Relaxed crystal structures

FePtO4 (Cmmm), relaxed in r2SCAN:
{"group": "Cmmm", "cell": {"a": 6.339, "b": 6.578, "c": 3.047}, "sites": [["Fe", "2a", 0, 0, 0], ["Pt", "2c", 0.5, 0, 0.5], ["O", "4h", 0.1901, 0, 0.5], ["O", "4i", 0, 0.3075, 0]]}

BaFeO4 (I41/a), relaxed in r2SCAN:
{"group": "I4_1/a", "origin": 2, "cell": {"a": 5.263, "c": 13.385}, "sites": [["Fe", "4a", 0, 0.25, 0.125], ["Ba", "4b", 0, 0.25, 0.625], ["O", "16f", 0.0564, -0.002, 0.1931]]}

FeRhO4 (Cmmm), relaxed in r2SCAN:
{"group": "Cmmm", "cell": {"a": 6.205, "b": 6.25, "c": 2.957}, "sites": [["Fe", "2a", 0, 0, 0], ["Rh", "2c", 0.5, 0, 0.5], ["O", "4h", 0.1865, 0, 0.5], ["O", "4i", 0, 0.2956, 0]]}

FePdO4 (Cmmm), relaxed in r2SCAN:
{"group": "Cmmm", "cell": {"a": 6.248, "b": 6.256, "c": 2.969}, "sites": [["Fe", "2a", 0, 0, 0], ["Pd", "2c", 0.5, 0, 0.5], ["O", "4h", 0.1829, 0, 0.5], ["O", "4i", 0, 0.2939, 0]]}

BiFeO4 (P2/c), relaxed in r2SCAN:
{"group": "P2/c", "cell": {"a": 4.752, "b": 5.719, "c": 5.202, "beta": 91.16}, "sites": [["Fe", "2f", 0.5, 0.66, 0.25], ["Bi", "2e", 0, 0.1844, 0.25], ["O", "4g", 0.2388, 0.1121, 0.5917], ["O", "4g", 0.2813, 0.4032, 0.064]]}

FeRuO4 (P2/c), relaxed in r2SCAN:
{"group": "P2/c", "cell": {"a": 4.468, "b": 5.542, "c": 4.943, "beta": 88.66}, "sites": [["Fe", "2f", 0.5, 0.6576, 0.25], ["Ru", "2e", 0, 0.1576, 0.25], ["O", "4g", 0.2332, 0.1147, 0.5761], ["O", "4g", 0.2635, 0.3815, 0.087]]}

FePtO4 (P21/m), relaxed in r2SCAN:
{"group": "P2_1/m", "cell": {"a": 9.466, "b": 3, "c": 4.424, "beta": 90.51}, "sites": [["Fe", "2e", 0.1264, 0.25, 0.0204], ["Pt", "2e", 0.6413, 0.25, 0.4674], ["O", "2e", 0.9659, 0.25, 0.7875], ["O", "2e", 0.2674, 0.25, 0.3131], ["O", "2e", 0.466, 0.25, 0.7351], ["O", "2e", 0.7964, 0.25, 0.1716]]}

FeReO4 (Immm), relaxed in r2SCAN:
{"group": "Immm", "cell": {"a": 5.729, "b": 6.495, "c": 6.869}, "sites": [["Fe", "2a", 0, 0, 0], ["Fe", "2b", 0, 0.5, 0.5], ["Re", "4f", 0.2292, 0.5, 0], ["O", "4i", 0, 0, 0.3189], ["O", "4j", 0.5, 0, 0.2853], ["O", "8n", 0.2397, 0.21, 0]]}

FeReO4 (P-1), relaxed in r2SCAN:
{"group": "P-1", "cell": {"a": 4.932, "b": 5.733, "c": 9.968, "alpha": 106.43, "beta": 94.24, "gamma": 90.09}, "sites": [["Fe", "2i", 0.0699, 0.0796, 0.385], ["Fe", "2i", 0.1256, 0.5515, 0.3667], ["Re", "2i", 0.4286, 0.2735, 0.8621], ["Re", "2i", 0.4328, 0.8437, 0.877], ["O", "2i", 0.1321, 0.2464, 0.7467], ["O", "2i", 0.1422, 0.7524, 0.7433], ["O", "2i", 0.2153, 0.8622, 0.4788], ["O", "2i", 0.2166, 0.1234, 0.9857], ["O", "2i", 0.2287, 0.3677, 0.4818], ["O", "2i", 0.2919, 0.6092, 0.975], ["O", "2i", 0.3621, 0.991, 0.2356], ["O", "2i", 0.3936, 0.4918, 0.2189]]}

FePtO4 (P2/c), relaxed in r2SCAN:
{"group": "P2/c", "cell": {"a": 4.375, "b": 5.558, "c": 5.019, "beta": 89.25}, "sites": [["Fe", "2f", 0.5, 0.6486, 0.25], ["Pt", "2e", 0, 0.1509, 0.25], ["O", "4g", 0.241, 0.1156, 0.5829], ["O", "4g", 0.2717, 0.391, 0.074]]}

FeRhO4 (Cmmm), relaxed in r2SCAN+U:
{"group": "Cmmm", "cell": {"a": 6.316, "b": 6.516, "c": 3.045}, "sites": [["Fe", "2a", 0, 0, 0], ["Rh", "2c", 0.5, 0, 0.5], ["O", "4h", 0.1995, 0, 0.5], ["O", "4i", 0, 0.3079, 0]]}
